Relaxed structures: In3Ni on amorphous SiO2

The learned potential PET-MAD made the oxide and the electrode by melting and quenching. DFT then relaxed the atoms toward forces of 0.1 eV/Å.

A periodic stack of oxide and electrode (In41Ni14O68Si34), relaxed in r2SCAN:
157
Lattice="10.5 0 0 0 10.5 0 0 0 26.9632" pbc="T T T"
O 5.925 5.467 0.286
Si 4.179 8.603 0.415
Si 5.79 3.903 0.669
O 7.311 3.345 0.765
O 9.981 4.079 0.758
Si 0.892 4.899 0.898
Si 6.527 6.8 0.981
O 2.189 3.971 1.198
O 7.989 9.963 1.153
O 5.288 7.794 1.27
O 3.494 9.652 1.42
Si 8.749 3.333 1.531
O 9.172 1.792 1.706
O 3.088 1.685 1.979
O 4.823 3.75 1.969
O 0.689 5.918 2.135
Si 3.27 3.274 2.18
Si 8.759 0.34 2.271
O 7.384 6.38 2.289
Si 3.301 0.214 2.607
O 10.093 10.036 2.657
O 8.456 4.042 2.966
Si 8.019 5.509 3.503
O 2.059 10.225 3.495
O 4.55 0.328 3.638
O 7.817 0.549 3.565
O 2.961 3.696 3.704
Si 0.448 6.405 3.656
O 0.776 7.964 3.734
Si 0.638 9.547 3.779
O 9.386 6.18 4.072
O 5.519 7.712 4.258
O 6.84 5.389 4.629
O 1.514 5.686 4.641
O 0.786 2.009 4.78
Si 2.769 4.719 4.936
Si 5.584 6.297 5.121
Si 7.527 0.51 5.154
Si 4.649 0.591 5.239
O 4.181 5.498 5.18
O 0.119 9.986 5.253
O 6.121 1.282 5.474
Si 5.893 8.584 5.622
O 7.279 9.438 5.572
Si 10.416 1.003 5.789
O 3.373 1.413 5.776
O 8.804 1.185 5.933
Si 1.961 2.197 5.96
O 4.718 9.64 5.99
O 2.35 3.754 6.187
O 5.953 7.178 6.503
O 0.941 1.419 7.036
In 7.983 5.16 8.267
In 2.678 7.543 8.348
In 4.908 4.92 8.86
In 0.337 5.893 9.097
In 0.441 9.174 9.653
In 2.863 3.103 10.164
In 8.308 7.763 10.329
In 3.579 0.07 10.394
Ni 2.735 5.723 10.379
Ni 6.811 5.705 10.519
In 5.028 7.549 10.502
In 0.047 1.759 10.862
In 5.564 2.353 10.894
Ni 0.818 4.223 11.006
Ni 2.562 8.225 10.973
In 6.557 9.991 11.212
In 8.933 4.615 11.284
Ni 9.193 10.098 11.329
Ni 4.795 4.784 11.508
In 1.113 6.431 12.295
Ni 6.843 3.973 12.43
Ni 3.747 6.569 12.555
In 1.024 9.455 12.603
In 7.909 1.644 12.66
Ni 2.761 4.242 12.65
In 2.664 1.533 12.88
Ni 5.251 0.801 13.121
In 6.322 6.498 13.078
In 3.981 9.038 13.138
In 8.891 8.424 13.264
Ni 10.298 0.961 13.411
In 0.422 3.521 13.522
In 4.904 3.347 13.939
In 8.439 4.76 14.449
In 6.5 9.625 14.6
In 3.018 5.588 14.874
Ni 2.416 2.935 15.12
In 0.195 6.834 15.121
Ni 4.896 7.486 15.062
Ni 7.678 7.316 15.231
In 1.256 0.545 15.52
In 8.807 1.397 15.457
In 4.184 0.945 15.688
In 2.648 8.549 15.853
In 6.013 5.257 16.052
In 9.156 9.256 16.445
In 0.422 3.93 16.515
In 3.615 3.645 17.243
In 6.092 8.215 17.327
In 8.027 3.348 17.361
In 8.992 6.262 17.411
In 6.547 0.549 17.462
In 3.668 6.569 17.872
In 6.685 5.609 19.179
In 5.691 2.84 19.251
O 0.639 7.897 19.637
O 1.529 2.466 20.29
O 1.006 5.225 20.458
O 2.262 10.249 20.555
Si 0.533 6.73 20.843
Si 1.227 8.971 20.774
Si 0.93 3.745 21.142
Si 2.187 1.272 21.225
O 9.895 3.392 21.44
O 10.385 9.636 21.4
O 9.569 6.626 21.558
O 3.531 2.017 21.817
O 1.566 7.67 21.771
O 7.353 3.191 22.105
O 4.416 7.349 22.263
O 7.219 7.766 22.32
O 9.026 1.038 22.4
Si 8.866 2.623 22.402
O 1.197 1.076 22.51
O 1.786 3.821 22.531
Si 10.358 0.167 22.634
O 4.203 4.708 22.596
Si 3.318 3.343 22.796
Si 8.523 6.89 22.771
Si 5.776 7.848 23.065
O 7.872 5.532 23.331
Si 4.177 6.137 23.388
Si 7.471 4.011 23.55
O 5.605 9.333 23.657
O 8.861 3.212 23.947
O 9.279 7.601 24.002
O 10.384 9.974 24.067
O 5.544 6.642 24.191
O 3.679 2.848 24.289
O 6.198 3.728 24.463
O 2.965 6.125 24.464
O 5.603 1.143 24.834
Si 10.256 8.57 24.846
Si 5.112 2.654 25.015
O 1.2 7.912 25.033
Si 5.83 10.072 25.074
O 7.348 9.838 25.571
Si 2.149 6.802 25.706
O 4.823 9.467 26.174
O 9.659 8.895 26.312
O 1.241 5.709 26.496
O 4.957 3.032 26.561
O 3.13 7.539 26.762
Si 8.125 9.08 26.769
O 7.524 7.592 26.957

A periodic stack of oxide and electrode (In41Ni14O68Si34), relaxed in r2SCAN:
157
Lattice="10.5 0 0 0 10.5 0 0 0 27.8341" pbc="T T T"
O 5.124 1.565 0.123
O 8.07 8.412 0.718
Si 9.463 7.584 0.85
Si 6.588 8.938 1.045
O 3.038 0.322 1.095
O 10.422 8.68 1.505
Si 5.686 1.38 1.624
O 6.454 10.456 1.696
O 9.697 6.237 1.756
O 6.104 7.796 2.057
O 6.315 2.806 2.189
O 0.859 0.366 2.273
O 1.833 6.051 2.374
O 4.025 4.419 2.46
Si 2.44 0.711 2.589
O 4.38 1.651 2.681
Si 10.388 9.703 2.732
Si 0.292 5.672 2.837
Si 4.929 3.202 3.037
O 0.239 4.06 3.015
Si 3.201 5.66 3.171
O 8.929 10.3 3.215
O 2.027 2.155 3.298
O 4.232 6.872 3.43
Si 5.755 7.4 3.558
O 2.999 10.097 3.661
Si 0.686 2.817 3.97
O 0.471 8.949 4.036
O 9.813 1.994 4.264
O 6.722 6.301 4.307
O 10.42 6.282 4.287
O 5.966 8.747 4.444
Si 8.844 0.724 4.577
O 5.128 3.472 4.592
O 2.704 5.254 4.633
O 7.295 1.131 4.975
Si 3.282 10.073 5.262
O 4.412 0.769 5.411
O 1.254 3.237 5.444
Si 0.374 9.357 5.597
O 9.591 10.366 5.768
Si 2.129 4.507 5.927
Si 7.069 6.151 5.918
Si 10.278 6.418 5.889
Si 5.953 0.999 5.962
O 4.013 8.797 6.008
O 1.792 10.102 5.971
Si 5.652 8.749 6.054
Si 5.103 3.739 6.201
O 8.684 6.047 6.201
O 0.078 7.953 6.368
O 6.201 4.898 6.485
O 0.976 5.501 6.583
O 3.552 4.074 6.684
O 6.403 7.455 6.66
O 5.756 2.369 6.822
O 6.24 10.098 6.753
In 0.16 2.19 9.163
In 8.158 0.419 9.834
In 1.294 7.235 9.761
In 4.84 9.007 9.822
In 9.73 4.986 9.989
In 1.792 10.172 10.047
In 7.164 6.785 10.365
In 6.374 3.795 10.628
In 4.27 1.774 10.717
In 3.881 5.812 10.947
Ni 8.748 2.74 10.97
Ni 7 9.278 11.424
In 9.574 8.618 11.556
In 10.453 1.093 12.026
Ni 5.288 7.722 12.142
Ni 4.831 10.232 12.107
In 2.382 3.467 12.196
Ni 2.519 0.753 12.353
In 6.97 1.279 12.379
In 0.762 6.224 12.473
Ni 10.403 3.633 12.641
Ni 5.876 5.489 12.624
In 2.923 8.6 12.694
In 8.316 4.904 12.794
Ni 7.649 7.428 12.876
Ni 8.739 10.048 13.595
In 3.7 5.817 14.058
In 6.277 9.274 14.101
In 0.857 9.981 14.244
Ni 1.423 2.097 14.269
In 5.899 3.494 14.325
In 3.992 0.914 14.43
In 9.127 2.151 14.526
Ni 1.619 7.37 14.74
In 9.436 7.619 14.73
In 0.685 4.588 14.945
Ni 6.802 1.175 14.995
In 6.502 6.481 15.023
In 3.155 3.298 15.887
In 3.642 8.474 15.852
In 8.457 4.776 16.295
Ni 5.327 10.233 16.336
In 8.302 10.061 16.363
In 0.747 1.327 16.704
Ni 0.077 6.29 16.722
In 0.795 8.796 17.036
In 2.574 6.043 17.085
In 5.732 2.159 17.212
In 5.341 5.106 17.48
In 6.036 8.122 17.586
In 8.561 2.188 17.664
In 3.344 0.358 17.766
In 8.734 7.474 17.878
In 0.354 4.206 18.291
In 3.093 3.061 19.01
O 9.404 8.826 20.367
O 1.798 8.037 20.908
O 7.373 7.311 21.209
Si 0.361 8.736 21.218
O 4.605 7.83 21.409
O 0.731 10.3 21.393
O 3.022 5.819 21.603
Si 8.551 8.325 21.714
Si 3.036 7.429 21.781
O 5.59 5.407 21.864
Si 5.941 7.003 21.944
O 1.355 2.153 22.314
O 10.025 7.941 22.422
O 3.624 3.504 22.549
Si 4.136 5.027 22.498
Si 0.855 0.675 22.722
O 7.809 9.264 22.838
Si 2.189 3.182 23.248
O 2.794 7.744 23.366
O 6.182 7.402 23.501
O 1.321 4.525 23.585
O 10.017 0.612 23.7
O 1.764 10.411 23.876
O 4.16 5.634 24.014
Si 7.088 8.581 24.153
O 2.482 2.469 24.659
Si 3.344 6.892 24.656
O 10.202 6.2 24.895
Si 0.464 10.451 24.903
Si 0.969 5.192 25.043
O 6.095 9.532 25.017
O 8.212 7.932 25.12
O 0.072 8.982 25.428
O 2.165 6.189 25.519
Si 9.718 7.591 25.611
O 4.163 7.854 25.653
O 0.651 1.106 26.04
Si 1.606 2.446 26.02
O 0.832 3.897 26.065
Si 4.946 9.186 26.138
O 3.879 10.393 26.395
O 2.684 2.227 27.195
O 9.826 7.204 27.171
O 5.693 8.901 27.542
Si 3.644 0.982 27.588
